Relaxed point defects in GaInN2 (C222)

Each is one defect in a periodic cell, named by the atoms that it adds and removes. Nearby atoms may have rearranged, and its site needn't be the most stable one. Unless it was free, the lattice is the bulk crystal's, which may come from another functional.

One In vacancy (Ga78In77N156, charge -2, atomic moments summing to 0.7 μB), loosely relaxed in r2SCAN:
311
Lattice="0 0 9.4904 -14.2358 0 0 -7.1179 -30.8288 0" pbc="T T T"
Ga -14.235 -28.597 0
In -16.606 -26.357 0.001
Ga -18.974 -24.127 0.002
Ga -14.237 -24.124 0
Ga -16.601 -21.887 0.008
Ga -7.117 -21.901 -0.001
In -14.236 -19.373 0.001
In -4.759 -19.405 0.017
In -11.852 -16.749 0.007
In -14.239 -14.091 0
In -4.776 -14.075 0.016
In -11.874 -11.44 0.009
In -7.118 -11.439 0.001
Ga -14.236 -8.94 -0.001
Ga -9.494 -8.94 0.002
Ga -4.743 -8.942 0.001
Ga -7.117 -6.699 0.001
Ga -2.373 -6.701 0.001
In -14.236 -4.472 -0.001
In -4.744 -4.47 0
Ga -11.863 -2.234 0
Ga -7.118 -2.234 0.001
Ga -9.489 -0.002 0.001
Ga -4.745 -0.001 0.001
N -20.249 -29.647 1.102
N -15.504 -29.648 1.104
N -10.759 -29.647 1.104
N -17.698 -23.097 1.108
N -12.973 -23.086 1.101
N -8.223 -23.103 1.101
N -5.997 -20.776 1.119
N -15.505 -20.71 1.116
N -10.769 -20.741 1.097
N -5.952 -15.345 1.146
N -15.334 -10.102 1.109
N -10.607 -10.093 1.111
N -5.849 -10.094 1.11
N -13.135 -7.735 1.1
N -8.391 -7.733 1.1
N -3.641 -7.737 1.103
N -10.593 -1.184 1.103
N -5.847 -1.185 1.105
N -1.103 -1.182 1.103
N -8.318 -18.201 1.206
N -17.806 -18.071 1.191
N -13.071 -18.059 1.212
N -15.427 -15.42 1.183
N -10.673 -15.402 1.173
N -13.043 -12.772 1.204
N -8.311 -12.723 1.208
N -3.531 -12.736 1.193
N -17.874 -27.554 1.268
N -13.133 -27.552 1.27
N -8.388 -27.552 1.267
N -15.335 -25.187 1.271
N -10.6 -25.186 1.269
N -5.843 -25.19 1.27
N -15.506 -5.642 1.27
N -10.761 -5.64 1.269
N -6.014 -5.641 1.271
N -12.967 -3.277 1.268
N -8.22 -3.279 1.27
N -3.474 -3.277 1.269
In -9.336 -16.693 2.227
In -4.871 -16.712 2.248
In -7.098 -14.098 2.332
Ga -16.606 -28.597 2.373
Ga -11.865 -28.597 2.371
Ga -7.116 -28.594 2.371
Ga -18.975 -26.362 2.372
Ga -14.236 -26.362 2.375
Ga -9.495 -26.364 2.368
Ga -16.599 -24.127 2.377
Ga -11.868 -24.121 2.371
Ga -7.119 -24.133 2.371
In -18.969 -21.916 2.392
In -14.233 -21.881 2.376
In -9.489 -21.892 2.367
In -16.628 -19.368 2.387
In -11.829 -19.364 2.364
In -7.09 -19.414 2.37
In -14.253 -16.726 2.405
In -16.65 -14.124 2.375
In -11.847 -14.112 2.382
In -14.243 -11.458 2.378
In -9.498 -11.432 2.386
In -4.742 -11.445 2.375
In -11.871 -8.93 2.378
In -7.117 -8.924 2.372
In -2.37 -8.934 2.373
Ga -14.236 -6.702 2.372
Ga -9.493 -6.699 2.372
Ga -4.742 -6.7 2.372
Ga -11.863 -4.466 2.371
Ga -7.116 -4.466 2.375
Ga -2.372 -4.466 2.372
Ga -14.236 -2.233 2.372
Ga -9.489 -2.234 2.372
Ga -4.743 -2.234 2.374
In -11.862 0 2.372
In -7.117 -0.002 2.372
In -2.372 0.001 2.373
N -20.082 -27.551 3.475
N -15.338 -27.555 3.477
N -10.597 -27.553 3.475
N -17.872 -25.188 3.477
N -13.138 -25.181 3.475
N -8.392 -25.194 3.47
N -5.92 -18.073 3.544
N -10.585 -18.032 3.468
N -3.609 -15.446 3.541
N -15.439 -12.781 3.545
N -12.967 -5.641 3.473
N -8.22 -5.642 3.475
N -3.472 -5.641 3.475
N -10.759 -3.277 3.475
N -6.012 -3.277 3.478
N -1.268 -3.277 3.476
N -17.71 -29.649 3.642
N -12.965 -29.65 3.642
N -8.22 -29.645 3.642
N -15.507 -23.075 3.647
N -10.765 -23.088 3.64
N -6.013 -23.113 3.648
N -12.962 -20.702 3.632
N -8.218 -20.748 3.645
N -15.451 -18.052 3.586
N -13.034 -15.426 3.58
N -8.285 -15.402 3.561
N -10.679 -12.766 3.563
N -5.947 -12.734 3.559
N -13.13 -10.113 3.641
N -8.388 -10.081 3.639
N -3.633 -10.098 3.643
N -15.335 -7.738 3.645
N -10.597 -7.733 3.644
N -5.843 -7.732 3.644
N -13.132 -1.182 3.641
N -8.386 -1.184 3.642
N -3.641 -1.182 3.643
N -17.728 -20.713 3.658
Ga -18.979 -28.595 4.744
Ga -14.234 -28.598 4.745
Ga -9.492 -28.594 4.745
In -16.603 -26.358 4.747
In -11.869 -26.358 4.741
In -7.117 -26.358 4.744
Ga -14.237 -24.113 4.745
Ga -9.495 -24.134 4.738
Ga -11.86 -21.873 4.739
Ga -7.116 -21.907 4.744
In -14.238 -19.367 4.746
In -9.47 -19.361 4.717
In -11.767 -16.746 4.718
In -7.116 -16.75 4.747
In -14.239 -14.099 4.745
In -4.772 -14.098 4.73
In -16.61 -11.457 4.742
In -7.118 -11.425 4.744
Ga -14.236 -8.947 4.744
Ga -9.495 -8.934 4.747
Ga -4.742 -8.936 4.745
Ga -11.865 -6.699 4.744
Ga -7.116 -6.7 4.746
Ga -2.371 -6.7 4.745
In -14.236 -4.471 4.744
In -9.491 -4.471 4.744
In -4.743 -4.471 4.746
Ga -11.863 -2.233 4.745
Ga -7.118 -2.234 4.746
Ga -2.371 -2.233 4.744
Ga -9.489 -0.002 4.746
Ga -4.745 -0.001 4.747
Ga 0.001 0.001 4.744
Ga -18.974 -24.133 4.751
Ga -16.611 -21.873 4.753
In -4.762 -19.36 4.779
In -16.705 -16.746 4.773
In -9.467 -14.097 4.762
In -11.863 -11.457 4.753
N -20.249 -29.646 5.847
N -15.504 -29.649 5.849
N -10.76 -29.647 5.849
N -12.966 -23.076 5.843
N -8.221 -23.114 5.839
N -10.744 -20.713 5.834
N -6.018 -20.748 5.845
N -10.603 -10.097 5.849
N -13.136 -7.738 5.844
N -8.392 -7.731 5.848
N -3.639 -7.733 5.847
N -10.593 -1.184 5.848
N -5.847 -1.185 5.85
N -1.103 -1.181 5.848
N -17.707 -23.088 5.851
N -15.511 -20.701 5.86
N -13.022 -18.052 5.904
N -8.313 -18.074 5.948
N -15.44 -15.427 5.912
N -10.629 -15.445 5.95
N -5.948 -15.405 5.934
N -13.037 -12.782 5.946
N -3.559 -12.767 5.93
N -8.289 -12.733 5.932
N -15.341 -10.112 5.85
N -5.851 -10.081 5.853
N -17.874 -27.554 6.014
N -13.134 -27.552 6.014
N -8.388 -27.551 6.014
N -15.335 -25.181 6.015
N -10.6 -25.188 6.012
N -5.844 -25.193 6.018
N -17.886 -18.029 6.023
N -15.505 -5.641 6.015
N -10.762 -5.64 6.015
N -6.014 -5.642 6.017
N -12.967 -3.277 6.013
N -8.22 -3.279 6.015
N -3.474 -3.277 6.014
Ga -16.607 -28.598 7.119
Ga -11.865 -28.596 7.116
Ga -7.117 -28.594 7.117
Ga -18.975 -26.364 7.119
Ga -14.238 -26.362 7.117
Ga -9.495 -26.362 7.115
Ga -16.604 -24.121 7.119
Ga -11.872 -24.127 7.113
Ga -7.116 -24.132 7.119
In -18.982 -21.89 7.123
In -14.24 -21.881 7.115
In -9.501 -21.918 7.096
In -16.645 -19.363 7.128
In -11.845 -19.368 7.105
In -7.136 -19.408 7.127
In -14.219 -16.725 7.086
In -16.63 -14.116 7.111
In -11.826 -14.124 7.115
In -14.232 -11.459 7.116
In -9.493 -11.444 7.117
In -4.741 -11.432 7.105
In -11.867 -8.932 7.118
In -7.12 -8.924 7.121
In -2.366 -8.931 7.114
Ga -14.235 -6.702 7.117
Ga -9.494 -6.698 7.119
Ga -4.743 -6.701 7.119
Ga -11.864 -4.465 7.116
Ga -7.116 -4.466 7.12
Ga -2.372 -4.466 7.118
Ga -14.236 -2.233 7.117
Ga -9.489 -2.234 7.117
Ga -4.743 -2.234 7.119
In -11.863 0 7.117
In -7.116 -0.002 7.118
In -2.372 0.001 7.117
In -9.361 -16.709 7.24
In -7.139 -14.1 7.159
In -4.913 -16.706 7.274
N -20.083 -27.552 8.221
N -15.339 -27.554 8.222
N -10.596 -27.553 8.22
N -17.873 -25.186 8.22
N -13.138 -25.186 8.218
N -8.392 -25.19 8.219
N -12.966 -5.641 8.218
N -8.22 -5.641 8.22
N -3.473 -5.641 8.221
N -10.759 -3.277 8.22
N -6.013 -3.277 8.223
N -1.268 -3.277 8.221
N -5.943 -18.19 8.312
N -15.399 -18.06 8.278
N -10.662 -18.07 8.296
N -13.047 -15.419 8.309
N -3.57 -15.408 8.316
N -8.287 -15.342 8.348
N -15.435 -12.772 8.286
N -10.71 -12.733 8.295
N -5.929 -12.722 8.282
N -17.71 -29.649 8.387
N -12.966 -29.648 8.388
N -8.22 -29.646 8.387
N -15.5 -23.085 8.389
N -10.774 -23.098 8.382
N -6.012 -23.102 8.388
N -8.239 -20.777 8.369
N -17.704 -20.739 8.394
N -12.968 -20.711 8.374
N -13.137 -10.101 8.38
N -8.388 -10.093 8.383
N -3.63 -10.094 8.38
N -15.336 -7.735 8.388
N -10.595 -7.736 8.389
N -5.844 -7.734 8.392
N -13.132 -1.182 8.387
N -8.386 -1.184 8.387
N -3.641 -1.182 8.388
Ga -18.979 -28.596 9.489
Ga -9.491 -28.595 9.489
In -11.867 -26.357 9.487
In -7.117 -26.357 9.489
Ga -9.496 -24.127 9.487
Ga -11.872 -21.889 9.482
In -9.482 -19.411 9.466
In -16.62 -16.748 9.48
In -9.466 -14.072 9.472
In -16.601 -11.441 9.484
Ga -11.863 -6.699 9.489
In -9.49 -4.469 9.489
Ga -2.371 -2.233 9.489
Ga 0.001 0 9.489

One interstitial N atom (Ga78In78N157, charge +1, atomic moments summing to 1.5 μB), loosely relaxed in r2SCAN:
313
Lattice="0 0 9.4904 -14.2358 0 0 -7.1179 -30.8288 0" pbc="T T T"
Ga -18.989 -28.607 0.005
Ga -14.244 -28.605 0.005
Ga -9.5 -28.607 0.005
In -16.617 -26.383 0.005
In -11.872 -26.38 0.005
In -7.127 -26.382 0.005
Ga -18.986 -24.155 0.002
Ga -14.245 -24.155 0.003
Ga -9.496 -24.152 0.003
Ga -16.615 -21.919 0.001
Ga -7.118 -21.92 0.004
In -4.748 -19.425 0.002
In -11.883 -16.762 0.034
In -9.469 -14.073 0.036
In -16.607 -11.41 0.004
Ga -14.242 -8.918 0.006
Ga -4.745 -8.916 0.004
Ga -11.867 -6.683 0.005
Ga -7.119 -6.679 0.005
Ga -2.378 -6.681 0.005
In -14.242 -4.456 0.005
In -9.497 -4.456 0.005
In -4.751 -4.453 0.005
Ga -11.872 -2.231 0.005
Ga -7.126 -2.23 0.005
Ga -2.379 -2.229 0.005
Ga -9.499 -0.004 0.005
Ga -4.754 -0.005 0.004
Ga -0.009 -0.004 0.005
In -9.468 -19.455 0.052
In -7.013 -16.773 0.069
In -14.337 -14.062 0.068
In -11.885 -11.38 0.054
N -20.259 -29.651 1.108
N -15.513 -29.651 1.108
N -10.768 -29.652 1.108
N -17.714 -23.104 1.102
N -12.972 -23.104 1.103
N -8.222 -23.103 1.103
N -10.753 -20.779 1.111
N -15.504 -20.745 1.107
N -6.014 -20.743 1.113
N -15.345 -10.092 1.117
N -10.604 -10.056 1.115
N -5.853 -10.09 1.112
N -13.141 -7.733 1.106
N -8.389 -7.732 1.105
N -3.648 -7.731 1.106
N -10.603 -1.186 1.108
N -5.857 -1.186 1.108
N -1.111 -1.186 1.11
N -17.805 -18.089 1.196
N -13.093 -18.085 1.203
N -8.281 -18.081 1.194
N -15.539 -15.415 1.174
N -10.676 -15.418 1.186
N -5.813 -15.417 1.176
N -13.072 -12.754 1.197
N -8.259 -12.751 1.206
N -3.548 -12.745 1.199
N -17.887 -27.559 1.275
N -13.141 -27.558 1.275
N -8.397 -27.559 1.274
N -15.346 -25.196 1.273
N -10.6 -25.192 1.274
N -5.854 -25.195 1.273
N -15.511 -5.641 1.276
N -10.765 -5.645 1.277
N -6.018 -5.64 1.277
N -12.973 -3.28 1.276
N -8.228 -3.278 1.275
N -3.481 -3.277 1.276
In -11.89 -19.461 2.324
In -14.348 -16.752 2.303
In -7.004 -14.082 2.307
In -9.463 -11.374 2.326
Ga -16.617 -28.607 2.377
Ga -11.871 -28.607 2.376
Ga -7.127 -28.606 2.377
Ga -18.99 -26.382 2.377
Ga -14.244 -26.381 2.376
Ga -9.499 -26.381 2.376
Ga -16.616 -24.155 2.375
Ga -11.871 -24.152 2.377
Ga -7.123 -24.156 2.376
In -9.487 -21.952 2.39
In -18.986 -21.941 2.375
In -14.248 -21.942 2.374
In -16.613 -19.427 2.372
In -7.105 -19.419 2.39
In -9.466 -16.738 2.355
In -4.695 -16.749 2.418
In -16.656 -14.084 2.419
In -11.884 -14.097 2.354
In -14.25 -11.416 2.391
In -4.742 -11.41 2.375
In -11.872 -8.884 2.393
In -7.111 -8.892 2.376
In -2.374 -8.894 2.378
Ga -14.241 -6.68 2.378
Ga -9.493 -6.683 2.379
Ga -4.747 -6.68 2.378
Ga -11.869 -4.458 2.378
Ga -7.124 -4.456 2.377
Ga -2.378 -4.455 2.378
Ga -14.243 -2.231 2.378
Ga -9.499 -2.229 2.377
Ga -4.754 -2.23 2.377
In -11.872 -0.005 2.379
In -7.126 -0.004 2.379
In -2.381 -0.004 2.379
N -20.093 -27.559 3.481
N -15.347 -27.558 3.48
N -10.602 -27.558 3.48
N -17.886 -25.196 3.478
N -13.141 -25.194 3.479
N -8.396 -25.194 3.479
N -10.65 -18.133 3.466
N -13.131 -15.43 3.475
N -8.221 -15.405 3.478
N -10.702 -12.702 3.467
N -12.969 -5.643 3.482
N -8.224 -5.641 3.481
N -3.479 -5.64 3.482
N -10.767 -3.278 3.48
N -6.022 -3.278 3.481
N -1.276 -3.278 3.482
N -17.72 -29.651 3.648
N -8.229 -29.65 3.648
N -12.974 -29.65 3.647
N -15.516 -23.104 3.648
N -6.024 -23.103 3.647
N -17.722 -20.745 3.636
N -12.983 -20.742 3.641
N -8.229 -20.737 3.646
N -15.427 -18.09 3.562
N -5.919 -18.076 3.561
N -17.793 -15.417 3.633
N -15.432 -12.76 3.565
N -5.926 -12.746 3.567
N -13.128 -10.099 3.649
N -8.373 -10.093 3.644
N -3.635 -10.091 3.641
N -13.142 -1.187 3.648
N -8.396 -1.187 3.648
N -3.651 -1.187 3.648
N -10.771 -23.104 3.655
N -15.337 -7.733 3.651
N -10.59 -7.731 3.658
N -5.845 -7.73 3.652
In -12.046 -16.936 4.495
In -9.304 -13.896 4.495
Ga -9.5 -28.607 4.75
In -11.872 -26.382 4.749
Ga -18.989 -24.155 4.748
Ga -14.243 -24.153 4.749
Ga -16.618 -21.921 4.746
Ga -11.871 -21.915 4.749
Ga -7.121 -21.919 4.748
In -9.507 -19.417 4.741
In -4.738 -19.417 4.747
In -7.127 -16.753 4.732
In -14.221 -14.084 4.734
In -16.616 -11.42 4.749
In -11.846 -11.418 4.741
Ga -4.741 -8.915 4.749
Ga -2.376 -6.682 4.75
In -9.496 -4.454 4.749
Ga -7.125 -2.23 4.75
Ga -4.754 -0.004 4.749
Ga -18.989 -28.606 4.75
Ga -14.244 -28.606 4.75
In -16.617 -26.382 4.75
In -7.127 -26.382 4.751
Ga -9.497 -24.155 4.752
In -14.262 -19.437 4.752
In -16.589 -16.763 4.78
In -4.761 -14.073 4.781
In -7.091 -11.396 4.754
Ga -14.239 -8.919 4.751
Ga -9.488 -8.921 4.751
Ga -11.867 -6.681 4.755
Ga -7.12 -6.682 4.751
In -14.242 -4.456 4.751
In -4.751 -4.454 4.751
Ga -11.872 -2.231 4.75
Ga -2.38 -2.229 4.75
Ga -9.499 -0.005 4.75
Ga -0.009 -0.005 4.751
N -10.679 -15.413 5.248
N -17.715 -23.106 5.847
N -12.97 -23.099 5.848
N -8.224 -23.1 5.849
N -6.004 -20.747 5.848
N -20.258 -29.651 5.853
N -15.514 -29.651 5.853
N -10.769 -29.652 5.853
N -15.513 -20.75 5.861
N -10.761 -20.736 5.857
N -17.803 -18.083 5.943
N -13.057 -18.084 5.944
N -8.317 -18.081 5.937
N -15.383 -15.418 5.926
N -5.97 -15.418 5.927
N -13.034 -12.753 5.938
N -3.55 -12.752 5.947
N -8.295 -12.749 5.947
N -15.354 -10.09 5.854
N -10.596 -10.098 5.86
N -5.843 -10.084 5.867
N -13.138 -7.736 5.852
N -8.391 -7.735 5.851
N -3.647 -7.729 5.852
N -10.603 -1.187 5.853
N -5.857 -1.185 5.853
N -1.111 -1.186 5.855
N -17.887 -27.558 6.02
N -13.141 -27.559 6.02
N -8.396 -27.559 6.019
N -15.344 -25.195 6.018
N -10.601 -25.197 6.019
N -5.856 -25.195 6.019
N -15.51 -5.642 6.022
N -10.764 -5.64 6.022
N -6.02 -5.641 6.022
N -12.973 -3.279 6.021
N -8.228 -3.277 6.021
N -3.481 -3.278 6.021
N -10.674 -15.417 6.541
Ga -16.617 -28.607 7.122
Ga -11.871 -28.606 7.122
Ga -7.126 -28.606 7.122
Ga -18.99 -26.382 7.122
Ga -14.243 -26.382 7.122
Ga -9.499 -26.382 7.122
Ga -16.614 -24.155 7.12
Ga -11.87 -24.154 7.119
Ga -7.125 -24.154 7.121
In -18.982 -21.942 7.12
In -14.243 -21.939 7.124
In -9.496 -21.936 7.12
In -16.617 -19.419 7.12
In -11.856 -19.418 7.129
In -7.101 -19.435 7.113
In -14.221 -16.733 7.134
In -4.762 -16.742 7.09
In -16.588 -14.093 7.09
In -7.132 -14.102 7.134
In -14.252 -11.402 7.116
In -9.497 -11.416 7.131
In -4.738 -11.418 7.123
In -11.864 -8.899 7.123
In -7.117 -8.894 7.126
In -2.378 -8.894 7.124
Ga -14.24 -6.683 7.123
Ga -9.493 -6.682 7.12
Ga -4.748 -6.68 7.123
Ga -11.869 -4.456 7.123
Ga -7.124 -4.455 7.122
Ga -2.378 -4.456 7.123
Ga -14.244 -2.231 7.123
Ga -9.499 -2.229 7.123
Ga -4.754 -2.23 7.122
In -11.872 -0.005 7.124
In -7.127 -0.004 7.124
In -2.382 -0.004 7.124
In -9.318 -16.902 7.362
In -12.032 -13.932 7.363
N -20.093 -27.559 8.226
N -15.347 -27.558 8.225
N -10.603 -27.557 8.227
N -17.885 -25.196 8.223
N -13.141 -25.195 8.223
N -8.396 -25.195 8.224
N -12.97 -5.643 8.226
N -8.225 -5.641 8.225
N -3.48 -5.639 8.226
N -10.767 -3.279 8.227
N -6.022 -3.278 8.226
N -1.277 -3.278 8.227
N -15.416 -18.076 8.283
N -5.914 -18.089 8.283
N -3.558 -15.417 8.253
N -5.939 -12.759 8.287
N -15.44 -12.746 8.285
N -17.72 -29.65 8.393
N -8.229 -29.65 8.393
N -12.974 -29.65 8.393
N -15.515 -23.105 8.393
N -10.768 -23.106 8.387
N -6.022 -23.103 8.392
N -17.721 -20.744 8.383
N -12.975 -20.74 8.383
N -8.224 -20.743 8.381
N -10.687 -18.128 8.377
N -13.121 -15.411 8.406
N -8.23 -15.423 8.408
N -10.664 -12.706 8.379
N -13.133 -10.093 8.385
N -8.381 -10.094 8.388
N -3.638 -10.091 8.388
N -15.34 -7.734 8.396
N -10.593 -7.73 8.39
N -5.846 -7.73 8.397
N -13.142 -1.187 8.393
N -8.396 -1.187 8.393
N -3.651 -1.187 8.392
In -16.658 -16.772 9.446
In -4.692 -14.062 9.448
Ga -11.871 -21.929 9.486
In -14.255 -19.42 9.478
In -7.099 -11.415 9.481
Ga -9.489 -8.907 9.488

One interstitial N atom (Ga78In78N157, charge -3), loosely relaxed in r2SCAN:
313
Lattice="0 0 9.4904 -14.2358 0 0 -7.1179 -30.8288 0" pbc="T T T"
Ga -18.986 -28.597 0.002
Ga -9.488 -28.593 0.002
In -16.598 -26.385 0.002
In -7.119 -26.339 0.004
Ga -18.946 -24.166 0.012
In -4.779 -19.411 -0.001
In -7.135 -16.76 0.007
In -9.505 -14.1 0.007
In -14.266 -14.042 0.015
In -16.619 -11.421 0.002
In -11.86 -11.444 0.002
Ga -14.235 -8.931 0.003
Ga -9.488 -8.934 -0.001
Ga -11.862 -6.692 0.004
Ga -7.12 -6.691 0.001
Ga -2.374 -6.69 0.002
In -14.237 -4.464 0.003
In -9.492 -4.463 0.003
In -4.747 -4.463 0.002
Ga -11.866 -2.23 0.003
Ga -7.118 -2.229 0.001
Ga -2.373 -2.229 0.003
Ga -9.492 -0.003 0.002
Ga -4.742 0 0.001
Ga -0.002 -0.002 0.003
Ga -7.014 -22.009 0.123
In -11.968 -16.635 0.119
N -20.253 -29.655 1.106
N -15.505 -29.658 1.103
N -10.758 -29.651 1.104
N -17.692 -23.111 1.106
N -12.973 -23.112 1.072
N -15.519 -20.719 1.069
N -10.741 -20.718 1.083
N -17.766 -18.081 1.145
N -15.348 -10.082 1.11
N -10.596 -10.092 1.107
N -5.853 -10.083 1.102
N -13.133 -7.728 1.105
N -8.39 -7.729 1.102
N -3.647 -7.723 1.102
N -10.597 -1.186 1.105
N -5.848 -1.185 1.104
N -1.105 -1.185 1.107
N -10.588 -25.216 1.24
N -8.205 -23.165 1.172
N -5.939 -20.761 1.194
N -8.329 -18.089 1.172
N -15.43 -15.408 1.18
N -5.913 -15.401 1.154
N -13.049 -12.733 1.211
N -8.302 -12.727 1.168
N -3.55 -12.746 1.194
N -17.877 -27.573 1.274
N -13.13 -27.571 1.263
N -8.384 -27.557 1.27
N -15.338 -25.21 1.266
N -5.833 -25.211 1.29
N -13.119 -18.06 1.27
N -10.69 -15.35 1.258
N -15.507 -5.636 1.275
N -10.761 -5.635 1.274
N -6.018 -5.634 1.272
N -12.968 -3.275 1.273
N -8.222 -3.272 1.271
N -3.476 -3.275 1.272
Ga -11.873 -24.166 2.322
In -14.283 -21.929 2.314
In -4.694 -16.73 2.31
In -7.098 -14.065 2.321
In -9.492 -30.823 2.375
Ga -16.61 -28.607 2.375
Ga -11.861 -28.596 2.374
Ga -7.12 -28.594 2.374
Ga -18.979 -26.384 2.382
Ga -14.239 -26.386 2.365
Ga -9.49 -26.36 2.373
Ga -16.608 -24.15 2.373
Ga -7.109 -24.165 2.423
In -18.932 -21.926 2.43
In -9.49 -21.887 2.369
In -16.609 -19.395 2.37
In -11.841 -19.399 2.366
In -7.14 -19.399 2.367
In -9.487 -16.753 2.366
In -14.29 -16.731 2.43
In -16.608 -14.095 2.371
In -11.882 -14.062 2.424
In -14.241 -11.422 2.381
In -9.49 -11.441 2.374
In -4.74 -11.423 2.365
In -11.859 -8.925 2.374
In -7.119 -8.923 2.375
In -2.372 -8.91 2.375
Ga -14.233 -6.691 2.375
Ga -9.491 -6.693 2.375
Ga -4.748 -6.69 2.374
Ga -11.863 -4.459 2.376
Ga -7.119 -4.458 2.373
Ga -2.374 -4.46 2.376
Ga -14.239 -2.231 2.376
Ga -9.492 -2.229 2.374
Ga -4.745 -2.229 2.374
In -11.867 0.001 2.375
In -7.117 0.002 2.376
N -20.087 -27.569 3.486
N -15.343 -27.573 3.476
N -10.597 -27.558 3.477
N -17.879 -25.209 3.481
N -13.147 -25.214 3.457
N -8.392 -25.218 3.507
N -5.868 -18.057 3.472
N -8.292 -15.352 3.489
N -15.433 -12.745 3.549
N -5.931 -12.735 3.535
N -12.963 -5.636 3.479
N -8.221 -5.634 3.476
N -3.477 -5.636 3.477
N -10.761 -3.273 3.479
N -6.016 -3.274 3.477
N -1.27 -3.276 3.48
N -17.714 -29.658 3.647
N -12.965 -29.654 3.644
N -8.223 -29.65 3.645
N -10.775 -23.165 3.574
N -15.522 -23.112 3.64
N -13.036 -20.763 3.551
N -15.451 -18.081 3.595
N -10.657 -18.081 3.559
N -17.788 -15.409 3.56
N -13.073 -15.399 3.585
N -10.679 -12.727 3.579
N -13.127 -10.084 3.646
N -8.381 -10.093 3.641
N -3.634 -10.083 3.638
N -15.334 -7.723 3.649
N -10.59 -7.729 3.647
N -5.847 -7.727 3.645
N -13.137 -1.185 3.645
N -8.388 -1.186 3.644
N -3.642 -1.186 3.644
N -6.007 -23.11 3.671
N -17.695 -20.717 3.676
N -8.24 -20.718 3.657
Ga -11.976 -22.024 4.621
In -7.006 -16.628 4.629
Ga -14.232 -28.598 4.746
Ga -9.494 -28.594 4.747
In -16.622 -26.385 4.748
In -11.864 -26.344 4.742
Ga -14.274 -24.175 4.733
Ga -7.129 -21.884 4.749
In -14.202 -19.41 4.742
In -11.847 -16.752 4.73
In -9.478 -14.101 4.741
In -4.71 -14.042 4.732
In -16.595 -11.42 4.745
In -7.119 -11.447 4.746
Ga -9.488 -8.935 4.748
Ga -4.746 -8.931 4.745
Ga -11.86 -6.693 4.748
Ga -7.118 -6.69 4.746
Ga -2.375 -6.691 4.748
In -14.236 -4.466 4.749
In -9.491 -4.463 4.747
In -4.747 -4.461 4.747
Ga -11.866 -2.229 4.748
Ga -7.119 -2.23 4.747
Ga -2.374 -2.229 4.748
Ga -9.491 -0.002 4.747
Ga -4.745 -0.001 4.746
Ga -0.005 0.001 4.748
Ga -18.986 -28.605 4.751
In -7.117 -26.367 4.766
Ga -18.975 -24.139 4.764
Ga -9.498 -24.109 4.752
Ga -16.596 -21.894 4.766
In -4.785 -19.38 4.752
In -16.642 -16.76 4.78
In -14.252 -14.076 4.764
In -11.865 -11.429 4.765
Ga -14.231 -8.924 4.751
In -9.497 -19.385 4.86
N -10.96 -20.903 5.656
N -15.505 -29.655 5.849
N -10.761 -29.655 5.847
N -13.02 -23.174 5.824
N -8.147 -17.841 5.793
N -5.852 -10.092 5.848
N -8.389 -7.725 5.845
N -3.646 -7.727 5.848
N -5.849 -1.186 5.849
N -20.255 -29.657 5.854
N -17.713 -23.095 5.86
N -8.234 -23.073 5.858
N -15.48 -20.737 5.861
N -6.042 -20.713 5.861
N -13.027 -18.08 5.924
N -15.425 -15.421 5.93
N -10.671 -15.41 5.921
N -5.865 -15.345 5.92
N -8.29 -12.757 5.941
N -13.047 -12.747 5.949
N -3.523 -12.729 5.942
N -15.335 -10.08 5.858
N -10.593 -10.086 5.864
N -13.131 -7.724 5.852
N -10.596 -1.185 5.851
N -1.107 -1.185 5.851
N -17.888 -27.574 6.022
N -13.129 -27.561 6.01
N -8.392 -27.567 6.024
N -15.363 -25.226 6.016
N -10.594 -25.193 6.015
N -5.848 -25.197 6.028
N -17.83 -18.077 5.966
N -15.508 -5.636 6.02
N -10.76 -5.635 6.018
N -6.017 -5.634 6.017
N -12.968 -3.275 6.018
N -8.222 -3.273 6.017
N -3.477 -3.275 6.017
In -9.492 -30.821 7.121
Ga -16.61 -28.601 7.12
Ga -11.862 -28.597 7.114
Ga -7.12 -28.596 7.124
Ga -18.984 -26.369 7.125
Ga -14.235 -26.372 7.115
Ga -9.49 -26.357 7.119
Ga -16.609 -24.136 7.118
Ga -11.85 -24.112 7.111
Ga -7.129 -24.105 7.125
In -19.024 -21.896 7.122
In -14.192 -21.898 7.113
In -9.49 -21.754 7.113
N -9.509 -19.508 7.063
In -16.606 -19.402 7.114
In -11.733 -19.381 7.098
In -7.266 -19.398 7.126
In -9.495 -16.817 7.117
In -14.186 -16.743 7.102
In -4.794 -16.75 7.132
In -16.608 -14.107 7.117
In -11.859 -14.115 7.115
In -7.125 -14.12 7.12
In -9.49 -11.451 7.118
In -14.238 -11.437 7.125
In -4.743 -11.438 7.113
In -11.861 -8.922 7.126
In -7.117 -8.921 7.113
In -2.372 -8.918 7.12
Ga -14.234 -6.691 7.122
Ga -9.49 -6.693 7.12
Ga -4.747 -6.69 7.118
Ga -11.864 -4.46 7.12
Ga -7.119 -4.458 7.119
Ga -2.374 -4.459 7.121
Ga -14.239 -2.23 7.12
Ga -9.492 -2.229 7.12
Ga -4.745 -2.229 7.12
In -11.866 0.002 7.122
In -7.118 0.002 7.119
N -20.09 -27.559 8.23
N -15.332 -27.576 8.22
N -10.59 -27.566 8.215
N -17.855 -25.224 8.224
N -13.133 -25.2 8.211
N -8.387 -25.188 8.218
N -12.965 -5.635 8.225
N -8.222 -5.634 8.222
N -3.476 -5.635 8.222
N -10.761 -3.274 8.224
N -6.015 -3.274 8.222
N -1.271 -3.275 8.224
N -15.384 -18.076 8.263
N -5.959 -18.091 8.3
N -17.791 -15.423 8.301
N -8.315 -15.412 8.315
N -13.11 -15.348 8.318
N -10.691 -12.756 8.296
N -15.457 -12.731 8.294
N -5.938 -12.749 8.286
N -17.714 -29.655 8.392
N -12.962 -29.657 8.386
N -8.22 -29.655 8.392
N -5.964 -23.165 8.412
N -15.504 -23.096 8.376
N -10.747 -23.075 8.373
N -17.732 -20.735 8.37
N -12.938 -20.715 8.371
N -10.831 -17.852 8.449
N -13.128 -10.092 8.391
N -8.385 -10.087 8.375
N -3.646 -10.081 8.382
N -15.336 -7.726 8.393
N -10.59 -7.725 8.394
N -5.85 -7.724 8.388
N -13.136 -1.187 8.39
N -8.389 -1.185 8.388
N -3.641 -1.186 8.389
N -8.041 -20.906 8.574
In -9.488 -19.395 9.343
Ga -14.23 -28.605 9.489
In -11.864 -26.368 9.475
Ga -14.243 -24.141 9.472
Ga -9.481 -24.105 9.483
Ga -16.62 -21.893 9.469
Ga -11.85 -21.885 9.484
In -14.197 -19.381 9.478
In -16.574 -16.76 9.451
In -4.729 -14.078 9.468
In -7.113 -11.43 9.475
Ga -4.749 -8.924 9.489
